Relaxed structures from a DFT study of these cases:
- solid Zn(tmeda)(C8H4F3O2S)2 (C8H4F3O2S has SMILES O=C(C=C([O-])C(F)(F)F)c1cccs1); molecular crystal, 4 formula units per primitive cell
- gaseous Zn(tmeda)(C8H4F3O2S)2 (C8H4F3O2S has SMILES O=C(C=C([O-])C(F)(F)F)c1cccs1); 4 formula units per primitive cell

They can include metastable forms, forms that only their symmetry keeps from distorting, and reference structures, such as a clean host or a free molecule. Many lattices were held, and may come from another functional.

The crystal (ZnC22H24N2S2O4F6), relaxed in rev-vdW-DF2 with the lattice free:
{"group": "P2_1/c", "cell": {"a": 11.63, "b": 15.151, "c": 14.985, "beta": 91.54}, "sites": [["C", "4e", 0.0094, 0.598, 0.3668], ["C", "4e", 0.0816, 0.0595, 0.09], ["C", "4e", 0.0886, 0.5021, 0.8374], ["C", "4e", 0.0886, 0.0803, 0.3768], ["C", "4e", 0.1167, 0.56, 0.3357], ["C", "4e", 0.1318, 0.5682, 0.8957], ["C", "4e", 0.1373, 0.0317, 0.8502], ["C", "4e", 0.147, 0.2036, 0.1034], ["C", "4e", 0.1645, 0.5356, 0.979], ["C", "4e", 0.1712, 0.1198, 0.0734], ["C", "4e", 0.2019, 0.6758, 0.0586], ["C", "4e", 0.2141, 0.5821, 0.0564], ["C", "4e", 0.2292, 0.6707, 0.6171], ["C", "4e", 0.2377, 0.0747, 0.827], ["C", "4e", 0.2465, 0.1739, 0.8477], ["C", "4e", 0.2574, 0.7302, 0.1207], ["C", "4e", 0.3857, 0.7237, 0.3829], ["C", "4e", 0.4043, 0.0829, 0.2419], ["C", "4e", 0.4504, 0.1616, 0.1905], ["C", "4e", 0.4512, 0.5791, 0.4249], ["C", "4e", 0.47, 0.1096, 0.3952], ["C", "4e", 0.4704, 0.5385, 0.837], ["F", "4e", 0.1488, 0.2104, 0.88], ["F", "4e", 0.1597, 0.6477, 0.6858], ["F", "4e", 0.1734, 0.6442, 0.5398], ["F", "4e", 0.273, 0.2206, 0.773], ["F", "4e", 0.3261, 0.62, 0.6257], ["F", "4e", 0.3332, 0.1903, 0.9097], ["H", "4e", 0.0587, 0.5144, 0.7691], ["H", "4e", 0.0587, 0.1423, 0.3478], ["H", "4e", 0.0711, 0.0707, 0.8816], ["H", "4e", 0.0837, 0.5097, 0.5705], ["H", "4e", 0.1402, 0.6374, 0.8768], ["H", "4e", 0.1456, 0.7066, 0.0083], ["H", "4e", 0.1998, 0.2374, 0.599], ["H", "4e", 0.25, 0.1023, 0.0398], ["H", "4e", 0.3009, 0.7086, 0.4094], ["H", "4e", 0.3193, 0.0995, 0.2691], ["H", "4e", 0.366, 0.5655, 0.4519], ["H", "4e", 0.3745, 0.7296, 0.8273], ["H", "4e", 0.3832, 0.5502, 0.8627], ["H", "4e", 0.3833, 0.0983, 0.4221], ["H", "4e", 0.3863, 0.1825, 0.1387], ["H", "4e", 0.3907, 0.0261, 0.197], ["H", "4e", 0.4405, 0.7463, 0.9366], ["H", "4e", 0.4644, 0.5911, 0.054], ["H", "4e", 0.4646, 0.0571, 0.6117], ["H", "4e", 0.4647, 0.2181, 0.2357], ["H", "4e", 0.4802, 0.1799, 0.3797], ["H", "4e", 0.4833, 0.5793, 0.7775], ["H", "4e", 0.4874, 0.5163, 0.4023], ["H", "4e", 0.4929, 0.1073, 0.0211], ["N", "4e", 0.4382, 0.6417, 0.3501], ["N", "4e", 0.4862, 0.0556, 0.3144], ["O", "4e", 0.1849, 0.6125, 0.2967], ["O", "4e", 0.2651, 0.5357, 0.1168], ["O", "4e", 0.3282, 0.0448, 0.7916], ["O", "4e", 0.3292, 0.7109, 0.1832], ["S", "4e", 0.0163, 0.2091, 0.1529], ["S", "4e", 0.1427, 0.0773, 0.4841], ["Zn", "4e", 0.3399, 0.5818, 0.2367]]}

A free molecule (22 C, 6 F, 24 H, 2 N, 4 O, 2 S and 1 Zn atoms), relaxed in rev-vdW-DF2:
61
pbc="F F F"
H 4.253 -0.487 4.448
H 5.077 -1.843 -2.99
H 5.872 0.378 2.538
H 5.49 -3.216 -0.762
H 4.51 1.327 0.494
H 3.321 -3.284 0.73
H 2.865 2.012 -0.822
H 1.246 -3.039 1.464
H -3.048 -0.373 -3.701
H -1.42 -0.874 -3.121
H -1.826 0.857 -3.194
H -3.571 -1.653 -0.293
H -2.409 -2.287 -1.469
H -4.054 -1.809 -2.023
H -2.325 3.126 -0.629
H -3.156 3.61 0.897
H -1.395 3.237 0.875
H -3.454 1.997 2.685
H -2.846 0.31 2.464
H -1.689 1.651 2.635
H -4.714 0.522 -1.781
H -3.419 1.74 -1.859
H -4.207 0.165 0.668
H -4.713 1.833 0.308
F 0.614 3.805 -3.082
F 2.614 2.907 -2.952
F 0.972 1.798 -3.9
F -2.119 -3.429 2.846
F -1.131 -1.759 3.875
F 0.011 -3.563 3.363
O 0.387 0.936 1.143
O 0.223 -1.088 -1.047
O -0.396 1.757 -1.468
O -1.562 -1.268 1.162
S 2.303 0.138 3.118
S 2.769 -1.405 -2.326
C 3.959 -0.048 3.498
C 4.354 -2.029 -2.199
C 4.783 0.412 2.49
C 4.546 -2.743 -1.033
C 4.051 0.928 1.398
C 3.379 -2.784 -0.237
C 1.836 1.776 -0.564
C 0.564 -2.375 0.939
C 1.562 1.201 0.709
C 0.964 -1.833 -0.314
C 2.679 0.853 1.588
C 2.315 -2.101 -0.807
C 0.855 2.008 -1.521
C -0.641 -2.061 1.554
C 1.28 2.632 -2.862
C -0.957 -2.712 2.912
C -2.229 -0.143 -2.992
C -3.225 -1.566 -1.329
C -2.372 2.964 0.455
C -2.668 1.366 2.227
C -3.739 0.821 -1.344
C -3.906 1.088 0.15
N -2.711 -0.209 -1.598
N -2.641 1.546 0.762
Zn -1.111 0.278 -0.174

A free molecule (22 C, 6 F, 24 H, 2 N, 4 O, 2 S and 1 Zn atoms), relaxed in rev-vdW-DF2:
61
pbc="F F F"
H 4.004 4.627 -0.692
H -0.384 3.278 5.198
H 4.335 4.285 1.913
H 0.058 5.307 3.555
H 3.286 2.007 2.716
H -0.266 4.588 1.043
H 2.321 0.013 2.749
H -0.743 3.431 -0.786
H -3.686 -2.98 0.823
H -2.946 -1.424 1.345
H -1.972 -2.912 1.39
H -4.277 -1.96 -1.295
H -3.018 -1.126 -2.281
H -3.532 -0.417 -0.741
H 0.745 -3.837 -0.549
H 1.498 -4.109 -2.165
H 2.065 -2.785 -1.085
H 1.748 -1.191 -2.836
H 1.18 -2.491 -3.942
H 0.168 -1.027 -3.635
H -2.83 -3.901 -1.563
H -1.401 -3.994 -0.506
H -1.538 -2.423 -3.152
H -0.803 -4.033 -2.96
F 1.221 -3.467 3.277
F 1.698 -1.594 4.32
F -0.388 -2.082 3.839
F -0.716 3.74 -3.097
F -1.842 2.112 -4.049
F 0.346 1.989 -3.892
O 1.45 0.006 -0.476
O -1.212 0.513 0.772
O 0.252 -2.026 1.111
O -1.014 0.362 -2.06
S 2.838 2.487 -0.853
S -0.868 1.814 3.305
C 3.671 3.776 -0.102
C -0.448 3.26 4.113
C 3.836 3.575 1.254
C -0.227 4.305 3.238
C 3.279 2.349 1.682
C -0.409 3.918 1.891
C 1.808 -0.348 1.861
C -0.889 2.356 -0.716
C 1.956 0.372 0.642
C -0.981 1.757 0.571
C 2.698 1.632 0.646
C -0.767 2.585 1.759
C 0.991 -1.464 1.989
C -0.917 1.625 -1.897
C 0.893 -2.144 3.365
C -0.783 2.383 -3.229
C -2.755 -2.379 0.838
C -3.343 -1.366 -1.262
C 1.184 -3.346 -1.425
C 0.867 -1.743 -3.188
C -1.924 -3.354 -1.233
C -1.023 -3.081 -2.435
N -2.29 -2.103 -0.536
N 0.227 -2.403 -2.032
Zn -0.429 -0.937 -0.534
